Relaxed structures: amorphous Hf91La9 oxynitride with 38% N

A learned potential made each cell by melting and quenching, and DFT then relaxed it at 0 K.

A cell of the glass, with its volume free (Hf34La3N23O38), relaxed in r2SCAN+rVV10:
98
Lattice="10.8235 0 0 0 10.8235 0 0 0 10.8235" pbc="T T T"
N 4.966 2.217 0.014
O 5.638 5.895 0.041
N 3.163 7.013 0.241
Hf 2.434 8.922 0.242
O 2.659 0.949 0.323
N 2.476 4.366 0.334
O 8.269 6.923 0.336
O 8.43 1.722 0.589
Hf 4.828 0.202 0.771
N 0.244 6.782 0.995
Hf 6.704 2.866 1.146
La 0.208 1.087 1.192
O 9.112 9.616 1.174
O 7.46 4.68 1.291
Hf 3.314 2.704 1.483
O 6.694 0.197 1.626
Hf 9.288 5.486 1.552
Hf 2.082 5.917 1.572
N 3.898 9.408 1.614
La 5.332 7.506 1.706
O 1.163 9.863 1.669
O 4.896 3.646 2.306
Hf 10.625 8.434 2.351
N 1.55 2.502 2.517
O 4.198 1.055 2.615
O 9.643 4.02 2.938
O 3.786 6.02 2.908
O 9.291 6.962 3.019
Hf 7.831 10.036 3.052
O 7.103 2.47 3.161
O 1.401 5.415 3.527
N 6.872 8.348 3.503
Hf 2.94 9.953 3.484
O 9.747 9.825 3.682
N 1.282 8.342 3.805
Hf 0.641 3.582 3.861
Hf 4.964 4.679 4.081
Hf 5.476 1.411 4.239
O 6.913 5.11 4.177
O 3.983 8.33 4.178
Hf 8.261 3.468 4.532
Hf 2.511 6.85 4.574
N 7.04 0.037 4.732
Hf 8.066 6.835 4.664
O 10.009 2.411 4.911
O 1.602 10.764 4.95
N 4.257 10.757 5.029
O 4.691 3.01 5.092
Hf 5.712 9.158 5.201
Hf 0.031 9.318 5.375
O 9.131 5.08 5.528
O 1.646 3.254 5.619
N 3.975 5.611 5.657
O 7.151 2.448 5.96
N 6.609 7.352 6.027
N 9.415 7.791 6.051
N 1.398 6.43 6.302
Hf 2.835 10.535 6.63
N 9.856 10.812 6.611
Hf 7.961 0.7 6.688
Hf 0.17 2.218 6.705
Hf 2.494 4.751 6.869
O 4.209 8.664 6.855
Hf 10.25 6.014 7.004
N 1.269 9.178 7.051
O 6.704 9.898 7.107
Hf 5.091 6.606 7.21
Hf 7.891 8.109 7.537
O 9.225 2.465 7.61
O 0.479 4.143 7.671
N 1.475 0.942 7.752
O 4.261 0.707 7.98
La 5.727 2.666 8.227
N 3.328 6.17 8.28
Hf 1.973 7.702 8.276
O 5.791 5.062 8.395
Hf 0.025 10.306 8.356
O 3.301 3.522 8.511
N 8.64 6.432 8.454
Hf 5.096 9.601 8.563
O 6.075 7.778 8.661
O 7.506 0.964 8.774
N 0.454 6.465 8.863
O 8.882 9.154 9.108
Hf 2.499 1.812 9.291
N 3.224 9.357 9.279
Hf 9.199 2.546 9.619
O 7.289 3.441 9.833
Hf 0.698 4.566 9.8
O 0.646 8.887 9.797
O 9.906 0.538 9.862
N 0.641 2.508 9.876
Hf 7.4 5.488 9.898
Hf 3.987 5.314 9.962
Hf 9.893 7.467 9.986
O 6.067 9.95 10.306
N 9.629 4.546 10.456
Hf 8.042 10.616 10.54

A cell of the glass, with its volume free (Hf34La4N24O38), relaxed in r2SCAN+rVV10:
100
Lattice="10.8829 0 0 0 10.8829 0 0 0 10.8829" pbc="T T T"
O 6.664 2.218 0.133
Hf 5.21 8.91 0.07
N 9.751 2.151 0.192
O 0.928 6.991 0.314
Hf 8.27 3.629 0.595
Hf 8.183 6.745 0.583
La 0.102 9.307 0.595
O 3.983 1.321 0.773
O 9.416 5.257 1.041
O 1.697 0.172 1.069
Hf 5.09 2.881 1.407
O 6.508 4.415 1.4
N 9.455 7.835 1.714
Hf 0.68 2.148 1.774
O 7.882 0.174 1.888
N 4.822 9.5 1.986
Hf 0.225 6.176 2.053
O 6.968 6.787 2.312
N 0.546 4.078 2.492
O 2.287 5.942 2.456
Hf 3.382 0.251 2.59
N 8.404 3.356 2.706
O 4.362 4.308 2.787
N 5.46 1.454 2.875
O 2.466 2.166 2.903
La 4.26 7.03 3.035
Hf 6.33 10.432 3.028
N 10.572 1.041 3.217
Hf 6.746 4.72 3.344
Hf 8.635 1.554 3.502
Hf 8.498 7.482 3.623
N 2.081 9.839 3.699
Hf 2.458 4.148 3.762
Hf 9.922 4.308 4.019
N 10.566 6.53 4.017
O 8.322 5.499 4.205
O 7.029 8.902 4.246
O 9.788 9.21 4.424
O 4.359 10.805 4.497
Hf 0.44 10.59 4.581
O 6.214 3.485 4.83
O 5.811 6.05 4.759
N 7.337 0.633 4.929
O 4.459 8.22 4.921
Hf 5.341 1.67 4.957
O 0.82 3.895 5.191
N 9.128 2.867 5.284
N 3.124 5.488 5.355
Hf 3.119 9.502 5.533
N 3.752 2.874 5.629
N 8.314 7.437 5.838
Hf 10.452 7.562 5.833
Hf 8.337 9.785 5.831
O 1.475 1.05 5.858
Hf 4.937 4.628 6.063
Hf 6.138 7.73 6.074
O 1.074 9.132 6.224
Hf 10.821 2.341 6.314
N 9.752 0.442 6.503
Hf 7.938 1.828 6.767
Hf 1.78 5.122 6.872
O 5.802 1.271 7.032
Hf 2.959 1.857 7.141
N 10.821 6.056 7.13
O 3.469 10.798 7.05
O 6.948 3.565 7.253
N 6.848 9.419 7.259
O 4.338 8.508 7.43
O 9.542 8.838 7.433
O 6.138 6.31 7.512
La 8.45 5.248 7.592
O 1.497 3.228 7.679
O 9.696 2.912 7.912
O 4.659 4.325 8.064
Hf 0.023 10.17 8.108
Hf 5.235 10.438 8.159
N 2.29 6.154 8.586
O 1.141 0.936 8.841
O 7.613 1.571 8.817
O 4.137 1.654 8.926
Hf 3.054 8.061 8.949
Hf 8.029 8.846 8.949
Hf 5.962 2.876 9.006
Hf 0.296 6.73 9.145
N 1.071 8.738 9.166
Hf 0.107 2.785 9.531
Hf 5.545 5.781 9.456
O 9.17 7.148 9.575
N 9.458 10.202 9.735
O 0.201 4.735 9.789
N 7.295 4.717 9.768
N 3.832 9.875 9.801
N 6.596 10.136 9.919
Hf 2.77 0.727 10.245
O 6.738 7.548 10.183
O 4.655 4.033 10.493
N 4.167 7.092 10.503
Hf 8.025 0.602 10.599
O 1.73 2.655 10.82
La 2.546 5.047 10.826

A cell of the glass, with its volume free (Hf34La3N23O38), relaxed in r2SCAN+rVV10:
98
Lattice="10.8945 0 0 0 10.8945 0 0 0 10.8945" pbc="T T T"
N 3.18 9.305 0.049
O 8.616 7.788 0.302
Hf 2.292 0.381 0.388
O 4.217 3.952 0.413
Hf 10.088 9.22 0.633
Hf 8.042 3.416 0.669
N 6.095 9.787 0.683
O 4.293 0.992 0.787
O 2.084 2.364 0.767
O 1.778 5.097 0.787
O 6.597 1.991 0.969
Hf 4.983 5.723 1.431
O 8.568 10.458 1.652
N 6.786 4.901 1.84
Hf 8.323 6.306 1.812
Hf 0.794 6.635 1.809
O 2.915 7.21 1.783
Hf 3.861 9.04 1.99
O 9 2.538 2.135
N 10.059 5.409 2.121
Hf 2.577 3.716 2.217
O 2.274 10.492 2.222
O 5.478 7.619 2.404
Hf 5.369 1.299 2.524
O 10.85 8.644 2.477
Hf 6.839 9.253 2.535
O 3.828 2.291 3.14
N 4.049 4.989 3.08
O 8.251 7.855 3.098
N 5.146 10.327 3.296
Hf 8.664 1.265 3.595
N 1.309 3.247 3.693
N 1.239 6.163 3.879
Hf 3.2 6.617 3.92
Hf 1.305 9.793 3.888
N 6.671 1.932 4.12
Hf 10.529 4.516 4.067
N 3.087 8.723 4.08
O 7.808 10.239 4.143
O 10.324 10.876 4.072
La 6.236 4.479 4.217
O 8.512 5.119 4.469
Hf 9.33 8.931 4.494
O 9.723 2.443 4.837
Hf 2.694 2.283 4.873
N 1.887 0.387 5.143
Hf 4.217 10.094 5.128
N 0.356 8.547 5.427
O 4.374 3.457 5.7
O 6.353 6.238 5.671
Hf 10.826 1.047 5.904
O 8.522 7.841 5.925
N 3.314 6.322 6.013
Hf 1.179 6.721 6.042
Hf 5.946 2.002 6.074
N 10.601 5.321 6.056
O 5.556 8.994 6.063
N 4.196 0.898 6.382
Hf 8.373 5.856 6.389
O 9.498 10.343 6.415
N 1.687 2.913 6.585
O 6.991 3.768 6.666
Hf 5.092 7.157 6.871
O 7.298 1.161 7.239
Hf 3.334 4.432 7.195
Hf 0.1 9.18 7.407
O 9.848 2.162 7.502
La 7.583 9.535 7.479
Hf 0.145 3.982 7.697
N 0.787 0.167 7.818
Hf 2.585 1.318 7.771
O 1.564 7.902 7.771
O 7.064 6.947 8.045
Hf 8.063 2.92 8.199
O 4.777 5.534 8.158
N 9.088 4.852 8.271
O 9.573 8.054 8.341
N 1.694 5.146 8.484
O 4.697 8.494 8.538
N 3.648 3.011 8.732
Hf 10.428 1.086 9.323
N 0.834 2.58 9.33
Hf 6.419 5.627 9.371
O 3.402 0.532 9.45
O 6.074 0.642 9.478
O 6.514 3.569 9.596
Hf 9.624 6.652 9.71
La 2.672 7.275 9.746
O 8.948 10.239 9.736
Hf 4.804 9.915 9.929
N 8.701 2.074 10.093
Hf 2.196 3.807 10.072
Hf 4.929 2.284 10.19
O 5.208 6.616 10.53
O 8.227 5.402 10.686
N 0.299 7.52 10.777
Hf 7.583 0.321 10.856
O 0.341 10.806 10.885

A cell of the glass, with its volume free (Hf34La3N23O38), relaxed in r2SCAN+rVV10:
98
Lattice="10.8537 0 0 0 10.8537 0 0 0 10.8537" pbc="T T T"
Hf 6.733 9.138 0.231
Hf 8.365 1.85 0.448
N 8.631 9.698 0.368
O 4.337 6.294 0.634
Hf 1.878 9.651 0.731
Hf 2.634 2.059 0.83
O 9.22 6.626 0.91
O 5.758 10.823 0.87
Hf 5.12 4.189 0.971
N 3.016 4.089 1.111
Hf 10.287 4.659 1.276
O 6.909 5.405 1.476
O 6.766 2.708 1.677
O 6.466 7.96 1.847
N 0.127 8.883 1.803
N 1.038 5.877 1.851
O 1.562 0.483 2.035
O 0.687 3.106 2.031
O 9.422 1.173 2.063
N 3.155 8.869 2.162
O 3.846 1.58 2.409
Hf 8.016 6.727 2.627
Hf 4.492 7.394 2.579
Hf 9.216 10.014 2.609
Hf 5.821 1.034 2.661
N 9.041 4.772 2.947
O 5.034 4.35 3.037
Hf 2.272 4.694 2.963
O 7.288 10.564 3.108
Hf 1.291 7.733 3.203
Hf 0.126 1.526 3.331
Hf 7.01 4.063 3.43
Hf 3.002 10.547 3.492
N 3.024 6.441 3.685
O 8.322 8.454 3.771
O 10.469 7.009 4.093
N 4.893 10.805 4.146
O 6.763 2.209 4.286
O 7 6.009 4.277
O 5.241 7.985 4.303
N 10.235 10.627 4.259
N 1.86 9.19 4.624
O 1.831 1.226 4.796
N 1.297 4.565 4.827
Hf 10.071 4.902 4.754
Hf 6.447 9.433 4.758
N 10.222 2.667 4.898
O 8.007 4.118 5.475
Hf 9.399 8.166 5.54
Hf 8.406 2.115 5.672
Hf 0.833 10.438 5.829
La 3.159 6.023 6.037
Hf 1.22 2.909 6.082
O 7.588 0.343 6.201
La 5.005 1.223 6.157
N 9.47 6.25 6.286
Hf 7.362 5.954 6.372
N 7.474 8.115 6.358
O 5.302 9.807 6.485
O 3.003 3.632 6.722
O 10.218 9.42 6.856
O 0.588 1.313 7.378
O 0.09 4.003 7.44
O 5.593 6.314 7.362
O 2.101 9.928 7.406
N 5.748 3.177 7.465
O 1.302 6.824 7.486
O 8.775 2.362 7.699
Hf 5.906 8.517 7.784
Hf 10.448 5.908 8.084
N 3.758 1.221 8.206
O 8.209 5.136 8.319
La 8.758 10.748 8.357
Hf 4.005 3.263 8.516
N 3.997 8.028 8.562
Hf 2.02 8.323 8.596
Hf 7.237 3.312 8.721
Hf 1.874 0.52 8.863
O 6.352 10.028 9.132
Hf 10.538 3.011 9.216
O 3.301 5.124 9.15
O 9.503 7.212 9.28
Hf 4.859 6.43 9.502
O 7.057 1.566 9.779
O 1.5 2.342 9.849
N 6.662 7.46 9.801
N 0.669 9.709 9.753
Hf 4.934 0.7 9.893
O 6.145 4.717 9.939
O 9.784 1.258 9.958
N 0.291 4.93 10.009
Hf 7.915 5.929 10.266
N 4.507 2.583 10.529
N 3.064 0.158 10.614
O 1.887 7.618 10.552
N 8.903 3.686 10.656
Hf 2.061 5.593 10.84
Hf 10.17 8.444 10.802

A cell of the glass, with its volume free (Hf34La4N24O38), relaxed in r2SCAN+rVV10:
100
Lattice="10.8241 0 0 0 10.8241 0 0 0 10.8241" pbc="T T T"
N 1.765 0.172 0.079
O 0.092 5.573 0.143
Hf 7.116 6.395 0.401
Hf 3.162 1.76 0.494
O 3.535 8.44 0.543
Hf 5.45 9.422 0.524
O 9.76 2.907 0.573
La 7.079 2.09 0.768
O 0.709 8.059 0.784
N 9.72 0.16 0.855
Hf 1.916 4.651 0.945
O 5.849 4.652 0.935
N 8.657 7.885 1.051
O 4.149 0.086 1.329
O 8.604 5.119 1.312
Hf 1.987 9.479 1.466
N 5.917 7.663 1.575
N 2.879 3.068 1.947
Hf 10.206 6.743 1.902
O 6.515 10.244 2.121
N 3.238 5.824 2.199
Hf 9.592 3.714 2.509
Hf 4.587 4.064 2.643
N 0.491 4.868 2.606
O 8.361 1.946 2.725
Hf 7.497 8.48 2.799
Hf 9.845 0.431 2.905
N 5.741 2.35 2.89
O 0.034 2.165 2.967
Hf 4.498 7.283 3.086
Hf 5.039 0.498 3.197
O 3.291 8.999 3.244
O 0.943 10.339 3.154
O 0.672 7.484 3.359
N 8.805 6.949 3.541
O 8.717 9.777 3.748
O 5.586 5.39 3.837
Hf 1.905 5.896 3.88
O 8.245 4.183 4.065
N 6.185 8.026 4.337
N 3.355 0.835 4.417
La 1.719 2.512 4.37
Hf 7.367 2.319 4.519
O 3.389 4.128 4.477
Hf 7.358 5.985 4.635
Hf 2.121 9.892 4.846
N 6.167 0.519 4.98
Hf 10.222 7.435 5.036
N 3.503 6.782 5.088
N 8.994 1.115 5.178
N 0.6 5.728 5.501
Hf 7.868 10.228 5.62
O 5.683 3.04 5.838
N 1.157 8.377 5.959
Hf 4.492 1.223 6.076
Hf 4.53 4.945 6.058
O 8.825 6.115 6.104
Hf 4.999 8.166 6.097
O 0.789 0.177 6.152
O 0.439 3.034 6.302
O 6.146 6.249 6.327
N 9.27 8.817 6.331
O 3.741 9.919 6.358
O 8.381 3.288 6.664
Hf 10.129 4.694 6.716
Hf 9.947 1.564 7.005
Hf 1.99 6.731 6.955
N 6.538 9.159 7.028
O 2.823 4.77 7.099
O 2.819 1.973 7.35
Hf 0.025 9.368 7.391
O 4.018 7.141 7.604
O 7.995 0.749 7.718
Hf 6.823 2.774 7.82
La 7.832 7.364 7.901
O 5.397 1.206 7.956
O 5.371 4.204 8.029
N 0.32 5.638 8.219
Hf 1.672 3.492 8.252
O 0.007 0.347 8.576
N 10.343 2.977 8.642
Hf 6.405 10.411 8.571
La 2.671 10.679 8.554
N 1.835 8.171 8.686
N 9.786 8.567 9.094
O 4.615 9.667 9.383
O 7.586 3.309 9.572
O 8.335 5.91 9.608
Hf 3.681 7.362 9.606
Hf 0.34 7.218 9.68
O 5.558 6.419 9.797
Hf 4.822 4.504 9.936
O 6.975 8.591 9.915
Hf 9.505 4.317 9.974
N 2.997 5.461 10.035
N 1.752 2.863 10.224
Hf 0.069 1.375 10.382
O 4.802 2.486 10.433
O 7.019 0.071 10.464
Hf 8.775 9.453 10.632

A cell of the glass, with its volume free (Hf34La3N23O38), relaxed in r2SCAN+rVV10:
98
Lattice="10.8738 0 0 0 10.8738 0 0 0 10.8738" pbc="T T T"
O 7.809 10.175 0.001
Hf 3.481 7.654 0.204
Hf 5.285 5.066 0.278
Hf 0.319 7.289 0.527
Hf 7.342 2.449 0.608
O 1.533 3.244 0.721
N 10.738 0.526 0.776
N 4.775 9.121 0.939
N 2.661 0.315 1.201
O 9.961 8.979 1.328
O 3.947 6.075 1.525
O 7.363 8.25 1.511
N 8.915 3.402 1.628
O 6.878 5.522 1.613
O 5.479 3.459 1.71
Hf 10.835 4.203 1.747
N 1.854 8.256 1.738
O 10.005 6.303 2.009
Hf 8.116 10.191 2.077
Hf 0.573 10.153 2.256
N 7.295 1.195 2.372
La 3.539 2.346 2.449
Hf 8.037 6.796 2.576
Hf 3.629 9.667 2.584
N 1.418 5.202 3.072
O 9.673 0.18 3.212
O 4.596 0.405 3.187
Hf 8.859 2.239 3.378
O 10.862 2.769 3.394
Hf 6.235 4.419 3.436
Hf 3.192 6.435 3.418
O 4.416 8.151 3.776
N 7.29 9.622 3.848
O 1.994 10.387 3.805
Hf 0.212 6.775 3.898
O 10.651 8.917 4.05
O 4.386 5.009 4.1
O 6.632 6.446 4.06
Hf 6.196 0.568 4.362
N 8.027 3.967 4.436
O 9.086 6.856 4.358
O 2.778 2.852 4.482
N 5.679 2.659 4.638
Hf 1.022 3.628 4.824
N 1.919 7.443 4.903
Hf 6.182 8.204 5.061
Hf 9.031 10.145 5.068
N 8.112 1.161 5.36
Hf 1.277 9.398 5.382
N 0.103 5.367 5.489
Hf 8.978 5.348 5.74
Hf 4.154 3.634 5.832
O 5.327 10.062 5.798
O 10.674 10.66 6.134
Hf 7.101 2.919 6.193
O 8.06 8.82 6.257
O 0.851 2.359 6.374
N 3.016 5.064 6.83
Hf 1.488 6.35 6.794
N 5.357 7.511 6.808
O 0.261 8.215 7.041
O 2.481 10.193 7.005
N 3.936 2.067 7.068
O 8.824 3.652 7.126
N 5.693 4.294 7.222
N 8.614 6.331 7.402
Hf 4.456 9.187 7.453
Hf 2.228 1.359 7.613
La 9.873 1.584 7.613
O 6.614 1.723 7.794
O 2.846 7.654 7.798
Hf 4.616 5.955 7.877
Hf 9.107 8.162 7.901
O 0.507 5.421 8.305
O 8.847 10.3 8.452
Hf 1.413 9.03 8.6
Hf 4.911 2.629 8.838
O 0.656 0.061 9.035
O 0.962 2.701 9.007
N 5.653 9.724 9.054
Hf 7.084 0.364 9.155
La 8.715 5.02 9.199
N 3.207 1.328 9.441
O 8.096 7.573 9.633
Hf 1.581 4.545 9.683
N 10.712 8.367 9.713
O 3.034 9.241 9.736
O 3.825 4.271 9.753
O 8.542 1.739 9.935
N 5.134 6.789 9.975
O 6.633 3.959 10.104
Hf 9.84 10.166 10.333
N 5.749 1.358 10.429
O 1.957 6.528 10.361
Hf 6.478 8.366 10.49
Hf 4.229 10.807 10.562
Hf 1.434 1.381 10.686
O 10.762 5.167 10.791
